Relaxed structures from a DFT study of an adatom of Pd on free-standing monolayer PdS2 (pentagonal)

They can include metastable forms and reference structures, such as a clean host or a free molecule. Learned potentials proposed many of the starting structures, and made any amorphous part.

A slab (Pd25S48, charge -1, net moment 1 μB), relaxed in HSE06:
73
Lattice="16.2796 11.0471 0 -16.2796 11.0471 0 0 0 17" pbc="T T F"
S -1.119 1.257 7.211
S -2.737 4.016 7.248
S 2.72 4.008 7.261
S -6.58 6.737 7.307
S -1.135 6.786 7.26
S 4.309 6.762 7.347
S -8.159 9.506 7.342
S -2.727 9.548 7.333
S -11.97 12.265 7.301
S -13.579 9.487 7.391
S 2.714 9.541 7.362
S 13.618 9.552 7.378
S -6.567 12.272 7.4
S 4.291 12.28 7.444
S 8.124 15.002 7.398
S 4.264 17.781 7.414
S 8.206 9.486 7.522
S 9.753 12.214 7.525
S -1.164 12.338 7.488
S -8.134 15.045 7.523
S 2.683 15.041 7.477
S -2.769 15.108 7.728
S 9.749 6.69 7.803
S -1.321 17.834 7.811
Pd -0.575 3.404 7.851
Pd -3.279 6.161 7.89
Pd 2.142 6.156 7.908
Pd -6.008 8.888 7.949
Pd -0.579 8.922 7.946
Pd -14.128 11.676 7.918
Pd 13.042 11.724 7.897
Pd 4.842 3.373 7.961
Pd -8.715 6.124 7.989
Pd -11.427 8.894 7.995
Pd 4.855 8.907 8.021
Pd -8.722 11.651 7.998
Pd 10.29 14.417 8.006
Pd 7.591 11.642 8.118
Pd -3.302 11.663 8.071
Pd 2.135 11.674 8.052
Pd 4.849 14.425 8.073
Pd 2.121 17.199 8.108
Pd -0.539 19.99 8.079
Pd 7.547 6.125 8.181
Pd -6.026 14.376 8.209
Pd -0.596 14.457 8.214
S -0.005 0.079 8.532
S 1.565 2.787 8.491
S -5.416 5.537 8.55
S -0.013 5.55 8.507
Pd 10.263 8.83 8.454
S -3.82 2.814 8.562
S 5.361 5.518 8.646
S -9.273 8.282 8.609
S -3.851 8.293 8.56
S 1.566 8.292 8.571
S -5.459 11.015 8.636
S -10.877 11.051 8.595
S 6.979 8.301 8.728
S -0.016 11.049 8.66
S 5.417 11.043 8.691
S -9.323 13.783 8.673
S 1.577 13.812 8.742
S 7.005 13.81 8.688
S 5.424 16.582 8.668
Pd -3.422 17.142 8.669
S 1.604 19.365 8.727
S 10.975 11.05 8.791
S -3.88 13.75 8.851
S -0.001 16.601 8.866
S -5.565 16.436 9.116
Pd 13.527 9.566 9.734
S -4.317 19 9.789

A slab (Pd25S48, charge -2), relaxed in HSE06:
73
Lattice="16.2796 11.0471 0 -16.2796 11.0471 0 0 0 17" pbc="T T F"
S -1.567 1.406 6.69
S -2.849 4.114 7.086
S -1.141 6.82 7.357
S -2.751 9.594 7.537
S -6.653 6.815 7.557
S 9.675 12.242 7.631
S 8.026 15.05 7.623
Pd -0.727 3.454 7.721
S 4.28 6.708 7.746
S 2.703 9.503 7.655
S -1.134 12.331 7.704
S 9.72 6.772 7.841
S -8.208 9.537 7.807
S 8.132 9.496 7.758
S -6.597 12.324 7.78
S 4.281 12.281 7.77
S 2.648 3.88 7.866
Pd -3.317 6.2 7.937
S -8.165 15.039 7.867
S 2.7 15.044 7.909
S -2.686 15.118 7.885
S 13.814 9.581 8.041
Pd 12.922 11.748 8.03
S -12.049 12.224 8.001
Pd 10.226 14.454 8.048
Pd -0.608 8.924 8.133
S 4.269 17.803 8.103
S -1.057 17.874 8.127
Pd 2.09 6.091 8.237
Pd -6.018 8.937 8.249
S -13.572 9.394 8.336
Pd 2.129 11.64 8.35
Pd -3.286 11.706 8.298
Pd 7.551 11.654 8.337
S -3.858 2.887 8.44
Pd -8.719 6.142 8.381
Pd 4.828 8.879 8.353
Pd 10.304 8.945 8.405
Pd 4.806 3.349 8.539
Pd 7.553 6.145 8.452
Pd -8.718 11.68 8.496
Pd -0.563 14.427 8.499
Pd 4.855 14.405 8.472
Pd -5.997 14.458 8.454
S -5.417 5.541 8.638
S -0.102 5.488 8.589
Pd -3.252 17.253 8.559
Pd -0.511 0.869 8.653
Pd -11.38 8.871 8.744
S 1.499 8.249 8.809
S -3.848 8.309 8.753
Pd 2.154 17.13 8.76
S 1.109 2.571 8.931
S -0.035 11.026 8.903
S -5.419 11.057 8.939
Pd -14.084 11.566 8.852
S 6.976 8.301 9.022
S 5.408 11.032 8.997
S 10.858 11.133 8.951
S -3.845 13.829 9.047
S 7.031 13.807 8.969
S 5.386 5.531 9.056
S -9.289 13.826 9.141
S 1.576 13.751 9.091
S -5.426 16.613 9.098
S -3.83 19.435 9.112
Pd -0.398 19.901 9.132
S -9.177 8.275 9.154
S -10.823 11.069 9.243
S 5.487 16.518 9.191
S -0.015 16.511 9.311
S 1.708 19.194 9.675
S 0.388 21.76 10.31

A slab (Pd25S48, charge +2), relaxed in rev-vdW-DF2:
73
Lattice="16.3053 11.1023 0 -16.3053 11.1023 0 0 0 17" pbc="T T F"
S 13.523 9.547 7.271
S -1.138 17.767 7.415
S -1.12 1.291 7.463
S -2.71 4.056 7.509
S 9.685 12.357 7.468
S 2.707 15.087 7.499
S 8.121 15.141 7.521
S 4.333 17.906 7.519
S -6.578 6.83 7.591
S -13.578 9.632 7.614
S 4.3 12.308 7.586
S -1.124 6.807 7.657
S 2.702 9.527 7.699
S 8.118 9.527 7.687
S -8.177 9.608 7.724
S -2.744 9.574 7.699
S -1.157 12.316 7.665
S -2.788 15.091 7.717
S 2.7 3.993 7.842
S 4.297 6.769 7.83
S 9.741 6.78 7.821
S -12.032 12.36 7.871
S -6.583 12.369 7.854
S -8.178 15.11 7.898
Pd -0.549 19.963 7.857
Pd 12.988 11.753 7.967
Pd 10.283 14.515 8.131
Pd 2.164 17.261 8.122
Pd -8.734 6.182 8.228
Pd -3.301 6.181 8.241
Pd 7.573 11.724 8.239
Pd 4.858 14.489 8.179
Pd -0.588 3.405 8.262
Pd -11.452 8.942 8.298
Pd -0.58 8.956 8.347
Pd 10.3 8.982 8.342
Pd 2.143 11.712 8.274
Pd -0.585 14.487 8.251
Pd -3.264 17.288 8.32
Pd 2.122 6.162 8.44
Pd 4.86 8.948 8.397
Pd -6.019 8.958 8.354
Pd -3.3 11.721 8.394
Pd 7.58 6.176 8.505
Pd -14.208 11.722 8.461
Pd -8.744 11.733 8.485
Pd -6.004 14.515 8.529
Pd 4.846 3.394 8.552
S -3.854 2.781 8.745
S 1.54 19.402 8.735
S 16.137 11.007 8.757
S 10.859 11.189 8.778
S 7.018 13.899 8.839
S 0.011 16.656 8.789
S 5.405 16.651 8.839
S -3.779 19.519 8.808
S -5.467 5.55 8.861
S 5.418 11.135 8.945
S 1.594 13.893 8.859
S -0.067 5.555 8.999
S -9.301 8.311 8.963
S -3.86 8.31 8.976
S 1.568 8.341 9.043
S -0.007 11.118 8.98
S 1.512 2.78 9.114
S 7.023 8.365 9.081
S -10.903 11.062 9.099
S -5.443 11.09 9.103
S -3.829 13.877 9.095
S -5.396 16.698 9.127
S 5.418 5.568 9.16
S -9.297 13.877 9.208
Pd 14.169 9.928 9.729

A slab (Pd25S48, charge +1, net moment 1 μB), relaxed in rev-vdW-DF2:
73
Lattice="16.3053 11.1023 0 -16.3053 11.1023 0 0 0 17" pbc="T T F"
S 13.523 9.542 7.237
S -1.116 1.284 7.447
S -1.146 17.782 7.389
S -2.709 4.057 7.494
S 9.68 12.355 7.465
S 2.707 15.092 7.514
S 8.116 15.137 7.529
S 4.325 17.905 7.535
S -6.584 6.827 7.602
S -13.578 9.623 7.611
S 4.298 12.31 7.596
S -1.125 6.809 7.652
S 2.705 9.536 7.7
S 8.125 9.53 7.681
S -8.176 9.6 7.719
S -2.742 9.573 7.689
S -1.158 12.319 7.657
S -2.783 15.095 7.68
S 2.703 3.998 7.818
S 4.298 6.769 7.798
S 9.74 6.778 7.792
S -12.034 12.354 7.844
S -6.586 12.366 7.83
Pd 12.996 11.746 7.949
S -8.175 15.11 7.863
Pd -0.562 19.976 7.866
Pd 10.281 14.51 8.128
Pd 2.154 17.264 8.124
Pd -0.589 3.403 8.248
Pd -8.737 6.179 8.241
Pd -3.299 6.179 8.24
Pd 7.57 11.724 8.24
Pd -0.588 14.491 8.239
Pd 4.855 14.49 8.199
Pd -11.454 8.943 8.304
Pd -6.019 8.957 8.349
Pd -0.581 8.957 8.344
Pd 10.307 8.977 8.312
Pd 2.141 11.716 8.282
Pd -3.265 17.29 8.296
Pd 2.125 6.164 8.42
Pd 4.861 8.948 8.386
Pd -14.211 11.722 8.421
Pd -3.3 11.723 8.38
Pd 4.848 3.396 8.518
Pd 7.581 6.175 8.477
Pd -8.745 11.731 8.463
Pd -6.003 14.515 8.493
S -3.854 2.772 8.724
S 1.526 19.405 8.735
S 16.14 11.013 8.77
S 10.872 11.176 8.755
S -0.004 16.668 8.779
S -3.77 19.525 8.81
S -5.461 5.541 8.859
S 1.583 13.896 8.863
S 7.015 13.895 8.856
S 5.404 16.651 8.859
S -0.06 5.552 8.988
S -9.304 8.311 8.972
S -3.86 8.312 8.975
S 1.566 8.339 9.03
S -0.01 11.121 8.98
S 5.42 11.133 8.956
S 1.511 2.774 9.08
S 5.42 5.568 9.138
S 7.022 8.359 9.064
S -10.902 11.067 9.091
S -5.442 11.093 9.083
S -3.83 13.885 9.07
S -5.393 16.694 9.097
S -9.298 13.878 9.175
Pd 14.14 9.94 9.763

A slab (Pd25S48), relaxed in rev-vdW-DF2:
73
Lattice="16.3053 11.1023 0 -16.3053 11.1023 0 0 0 17" pbc="T T F"
S -1.125 1.273 7.242
S -2.729 4.048 7.268
S -6.588 6.794 7.32
S -1.128 6.819 7.33
S 2.718 4.025 7.385
S 4.313 6.792 7.443
S -13.589 9.572 7.381
S -8.179 9.573 7.39
S -2.735 9.592 7.385
S 2.712 9.571 7.418
S -11.997 12.342 7.416
S 4.299 12.332 7.427
S 9.739 12.303 7.442
S 2.687 15.108 7.42
S 8.125 15.096 7.362
S 4.293 17.881 7.372
S 8.191 9.532 7.534
S 13.562 9.564 7.501
S -6.579 12.343 7.47
S -1.159 12.378 7.486
S -8.167 15.116 7.566
S -1.271 17.87 7.648
S -2.784 15.16 7.666
S 9.759 6.753 7.752
Pd -0.577 3.417 7.947
Pd 13.033 11.781 7.919
Pd -8.733 6.163 8.009
Pd -3.29 6.191 7.954
Pd 2.138 6.181 8.041
Pd -11.444 8.94 8.037
Pd -6.02 8.941 8.021
Pd -0.58 8.964 8.038
Pd -14.162 11.738 8.034
Pd 10.293 14.501 7.993
Pd -0.547 20.051 8.008
Pd 4.85 3.393 8.105
Pd 4.861 8.951 8.107
Pd -8.74 11.714 8.103
Pd -3.305 11.72 8.129
Pd 2.139 11.726 8.086
Pd 7.589 11.709 8.117
Pd 4.854 14.495 8.059
Pd 2.138 17.275 8.061
Pd 7.563 6.161 8.241
Pd -0.594 14.515 8.193
Pd -6.033 14.461 8.255
Pd 10.283 8.913 8.408
Pd -3.372 17.243 8.544
S -0.04 0.025 8.589
S -3.837 2.825 8.597
S -5.445 5.562 8.61
S -0.032 5.567 8.647
S 1.559 2.795 8.665
S -9.288 8.315 8.688
S -3.858 8.326 8.661
S 1.57 8.333 8.707
S -10.899 11.087 8.73
S -5.465 11.072 8.749
S -0.016 11.107 8.745
S 7.017 13.885 8.706
S 5.42 16.659 8.689
S 1.598 19.443 8.696
S 5.381 5.55 8.793
S 6.998 8.341 8.831
S 5.419 11.112 8.756
S 10.924 11.149 8.786
S -9.322 13.855 8.815
S 1.585 13.883 8.757
S 0.013 16.669 8.837
S -3.875 13.83 8.904
S -5.537 16.556 9.099
S -4.175 19.191 9.59
Pd 13.681 9.646 9.758

A slab (Pd25S48, charge -1, net moment 1 μB), relaxed in r2SCAN+rVV10:
73
Lattice="16.2222 11.0517 0 -16.2222 11.0517 0 0 0 17" pbc="T T F"
S -1.077 1.273 7.021
S -2.735 4.042 7.119
S 2.733 4.022 7.224
S -1.115 6.814 7.189
S 13.555 9.533 7.199
S -6.574 6.738 7.329
S -2.721 9.567 7.327
S -11.916 12.264 7.331
S 4.327 6.781 7.389
S -13.56 9.479 7.448
S -8.156 9.508 7.396
S 2.726 9.562 7.428
S -6.546 12.272 7.448
S 8.084 15.002 7.498
S 4.24 17.781 7.539
S 9.732 12.215 7.621
S 4.298 12.293 7.573
S -1.146 12.351 7.551
S -8.11 15.048 7.586
S 2.669 15.057 7.622
Pd -0.569 3.418 7.729
S 8.222 9.492 7.668
Pd 13.01 11.75 7.729
Pd -3.259 6.173 7.834
S -2.777 15.099 7.809
Pd 2.145 6.162 7.903
S 9.738 6.685 7.922
Pd -14.09 11.684 7.91
S -1.343 17.825 7.909
Pd 4.827 3.373 8.004
Pd -5.994 8.885 7.984
Pd -0.573 8.929 7.955
Pd 10.271 14.422 8.04
Pd -8.69 6.126 8.091
Pd -11.405 8.895 8.097
Pd 4.858 8.913 8.121
Pd -8.7 11.651 8.073
Pd -3.29 11.66 8.126
Pd -0.597 20.006 8.102
Pd 2.135 11.68 8.164
Pd 4.838 14.434 8.228
Pd 2.09 17.214 8.246
Pd 7.529 6.121 8.279
Pd 7.591 11.646 8.27
Pd -6.011 14.362 8.295
Pd -0.601 14.458 8.323
S 1.548 2.801 8.447
S -0.055 0.111 8.454
S -3.754 2.811 8.481
S -0.027 5.546 8.455
S -5.375 5.539 8.563
S -3.823 8.286 8.568
S 1.564 8.282 8.613
Pd 10.266 8.807 8.597
S 5.332 5.515 8.724
S -9.242 8.29 8.713
S -5.446 11.002 8.7
S -0.024 11.038 8.744
S -10.86 11.058 8.685
S 5.409 11.04 8.842
S -9.292 13.784 8.766
S 7.003 13.813 8.844
S 5.403 16.594 8.828
Pd -3.407 17.116 8.799
S 1.541 19.402 8.826
S 6.975 8.291 8.867
S 11.102 11.01 8.929
S 1.566 13.809 8.891
S -3.867 13.728 8.958
S -0.025 16.608 9.009
S -5.561 16.4 9.253
Pd 13.158 9.724 9.492
S -4.246 18.944 9.979

A slab (Pd25S48, charge -1, net moment 1 μB), relaxed in rev-vdW-DF2:
73
Lattice="16.3053 11.1023 0 -16.3053 11.1023 0 0 0 17" pbc="T T F"
S -1.579 1.523 6.692
S -2.883 4.156 7.258
S -1.157 6.853 7.549
S -6.647 6.846 7.681
S -2.75 9.633 7.723
S 9.702 12.329 7.719
S 8.048 15.125 7.742
Pd -0.755 3.442 7.825
S 2.652 3.92 7.8
S 4.267 6.752 7.811
S 2.694 9.543 7.809
S 8.153 9.552 7.829
S -6.592 12.381 7.847
S 9.749 6.819 7.879
S -8.213 9.585 7.857
S -12.068 12.264 7.936
S 4.284 12.331 7.891
S -1.126 12.378 7.869
S -8.169 15.124 7.86
S 2.694 15.099 8.008
S -2.683 15.185 7.974
S 13.894 9.673 8.062
Pd 12.965 11.818 8.149
S 4.28 17.874 8.117
Pd -3.328 6.24 8.163
Pd 10.247 14.534 8.232
S -1.035 17.961 8.205
S -13.622 9.449 8.329
Pd 2.079 6.109 8.366
Pd -6.029 8.98 8.395
Pd -0.603 8.955 8.356
Pd -0.597 0.581 8.486
Pd 4.805 3.351 8.517
Pd -8.736 6.174 8.491
Pd 7.571 6.174 8.498
Pd 4.843 8.917 8.473
Pd 10.338 8.996 8.475
Pd -8.739 11.739 8.536
Pd 2.131 11.686 8.534
Pd 7.573 11.711 8.455
Pd -3.296 11.761 8.47
Pd -6.007 14.532 8.527
Pd 4.863 14.469 8.596
Pd -3.242 17.34 8.637
S -3.853 2.9 8.675
Pd -0.561 14.491 8.653
S -0.128 5.484 8.804
Pd -11.414 8.916 8.758
Pd -14.14 11.635 8.848
Pd 2.164 17.207 8.838
S 1.268 2.691 8.932
S -5.449 5.576 8.873
S -3.862 8.348 8.989
S 1.52 8.262 9.033
S 5.394 5.527 9.117
S 7.007 8.326 9.136
S -5.451 11.116 9.106
S -0.037 11.069 9.139
S 5.428 11.069 9.15
S 10.899 11.185 9.056
S 7.048 13.866 9.13
S -9.214 8.324 9.241
S -9.316 13.897 9.166
S -3.86 13.904 9.196
S -5.431 16.698 9.188
S -3.812 19.532 9.191
Pd -0.408 19.994 9.183
S -10.869 11.12 9.271
S 1.588 13.815 9.28
S 5.482 16.604 9.305
S -0.005 16.592 9.46
S 1.724 19.289 9.749
S -15.889 10.827 10.308

A slab (Pd25S48, charge -2), relaxed in rev-vdW-DF2:
73
Lattice="16.3053 11.1023 0 -16.3053 11.1023 0 0 0 17" pbc="T T F"
S -1.516 1.557 6.657
S -2.872 4.171 7.265
S -1.146 6.869 7.634
S 9.682 12.336 7.71
Pd -0.755 3.443 7.844
S 2.67 3.933 7.819
S -6.658 6.857 7.751
S 8.143 9.558 7.823
S 8.024 15.139 7.798
S 4.269 6.766 7.856
S 9.759 6.797 7.925
S -2.744 9.646 7.871
S 2.681 9.564 7.931
S -8.148 15.114 7.938
S -8.214 9.584 7.971
S 14.041 9.754 8.032
S -12.056 12.267 7.974
S 4.262 12.346 8.043
S -6.575 12.372 7.966
Pd 12.951 11.828 8.122
S -1.121 12.384 8.099
Pd -3.321 6.24 8.207
Pd 10.237 14.539 8.231
S -2.662 15.173 8.199
S 2.677 15.106 8.257
S 4.252 17.879 8.313
Pd 2.089 6.116 8.416
Pd 15.661 11.468 8.365
S -1.046 17.944 8.441
Pd 7.577 6.173 8.534
Pd 4.842 8.923 8.536
Pd -6.028 8.976 8.5
Pd -0.6 8.953 8.494
Pd 10.333 8.984 8.459
S -13.628 9.454 8.506
Pd 7.571 11.715 8.488
Pd 4.815 3.362 8.556
Pd -8.738 6.179 8.588
Pd -8.733 11.741 8.632
S -3.859 2.902 8.658
Pd 2.126 11.684 8.723
Pd -3.297 11.756 8.656
Pd -5.998 14.529 8.651
Pd 4.864 14.47 8.754
Pd -3.255 17.334 8.798
S 1.297 2.73 8.948
S -0.119 5.478 8.862
S -5.442 5.561 8.897
Pd -11.414 8.926 8.911
Pd -14.12 11.655 8.916
Pd -0.553 14.484 8.912
S 10.919 11.172 9.005
S 1.527 8.247 9.135
S -3.866 8.325 9.089
S 7.02 8.332 9.146
Pd 2.156 17.224 9.088
S 5.398 5.536 9.156
S -5.462 11.101 9.244
S 5.448 11.062 9.24
S -9.314 13.904 9.239
S 7.071 13.863 9.202
S -3.825 19.547 9.195
S -0.035 11.046 9.337
S -10.872 11.143 9.346
S -5.456 16.706 9.294
Pd -0.434 19.995 9.3
S -9.206 8.327 9.364
S -3.874 13.893 9.39
S 5.5 16.604 9.449
S 1.598 13.799 9.526
S -0.017 16.593 9.725
S 1.7 19.333 9.951
S -15.892 10.961 10.343
